Relaxed point defects in Cu2SiSe3 (Cc)

Each is one defect in a periodic cell, named by the atoms that it adds and removes. Nearby atoms may have rearranged, and its site needn't be the most stable one. Unless it was free, the lattice is the bulk crystal's, which may come from another functional.

One interstitial H atom (Cu16HSe24Si8, charge +1), relaxed in HSE06:
49
Lattice="-5.4034 5.8645 6.3789 -5.4034 -5.8645 6.3789 7.9457 5.8645 6.2757" pbc="T T T"
Si -1.005 -0.939 3.247
Se 1.167 3.114 3.838
Se -2.166 0.936 4.039
Cu 1.25 2.991 6.242
Cu 4.486 4.869 6.222
Cu -2.067 -2.788 6.274
Cu -2.106 4.807 6.293
Si -2.008 1.005 6.421
Se 0.154 1.002 7.005
Se 3.533 2.841 7.02
Se -3.146 2.824 7.069
Se 6.801 4.96 7.129
Se -3.188 -0.871 7.221
Se 0.173 4.972 7.197
H -3.465 6.968 8.329
Cu 0.114 1.046 9.403
Cu 3.54 2.917 9.407
Cu 3.467 6.907 9.393
Cu -6.54 -2.959 9.489
Cu -6.518 1.053 9.505
Cu -3.098 2.839 9.455
Si -3.03 -0.946 9.6
Si 0.298 4.88 9.584
Se -0.88 -0.972 10.2
Se -0.839 3.065 10.235
Se -4.22 4.842 10.163
Se 2.455 4.897 10.179
Cu -3.15 6.916 10.211
Se 2.498 8.93 10.196
Se -7.576 -0.945 10.266
Se 2.437 0.94 10.298
Se -7.516 3.081 10.259
Se -4.217 0.92 10.401
Se -0.781 6.82 10.422
Si 2.439 1.004 12.65
Cu -0.85 3.026 12.629
Cu -4.208 4.867 12.582
Cu 2.446 4.883 12.574
Cu 2.516 8.875 12.583
Si -4.077 1.008 12.783
Si -0.702 6.884 12.806
Se -8.635 1.016 13.219
Se -1.919 1.021 13.375
Se -5.202 2.849 13.406
Se 1.448 2.865 13.37
Se 1.454 6.888 13.389
Se -1.907 4.996 13.548
Cu -5.179 2.928 15.789
Si -1.786 4.891 15.926

One interstitial H atom (Cu16HSe24Si8, charge -1), relaxed in HSE06:
49
Lattice="-5.4034 5.8645 6.3789 -5.4034 -5.8645 6.3789 7.9457 5.8645 6.2757" pbc="T T T"
Cu -1.095 2.77 3.093
Si -1.062 -0.884 3.244
Se 1.188 3.051 3.902
Se -2.152 0.884 4.092
Cu -2.089 -2.897 6.246
Cu 4.536 4.841 6.221
Cu -2.117 4.871 6.246
Cu 1.244 3.005 6.285
Si -5.339 -4.897 6.452
Se 3.542 2.814 7.02
Se -3.213 2.91 7.036
Se 0.213 1.001 7.063
Se 6.851 4.944 7.103
Se -3.212 -0.968 7.218
Se 0.161 4.965 7.189
Si -2.019 1.044 7.352
H -2.061 0.965 8.83
Cu 3.576 2.895 9.423
Cu 3.607 6.867 9.379
Cu 0.209 8.718 9.448
Cu -6.525 1.015 9.475
Cu 0.298 0.995 9.492
Cu -3.213 3.019 9.461
Cu -3.214 6.908 9.473
Si -3.062 -1.018 9.581
Si 0.287 4.855 9.58
Se 2.455 4.89 10.135
Se 2.517 8.877 10.146
Se -7.527 -1.029 10.217
Se -0.878 -1.024 10.196
Se -0.849 3.028 10.202
Se -7.489 3.054 10.236
Se 2.543 0.898 10.348
Se -4.298 4.943 10.262
Se -4.218 0.916 10.384
Se -0.885 6.748 10.363
Cu 2.442 4.825 12.535
Cu 2.458 8.826 12.545
Cu -0.821 2.973 12.604
Cu -4.24 4.829 12.659
Si -0.748 6.845 12.746
Si -4.087 0.987 12.753
Se -1.929 0.982 13.347
Se 1.477 2.804 13.34
Se 1.415 6.828 13.332
Se -8.581 0.991 13.442
Se -5.219 2.802 13.428
Se -1.901 4.95 13.537
Si -1.747 4.845 15.926
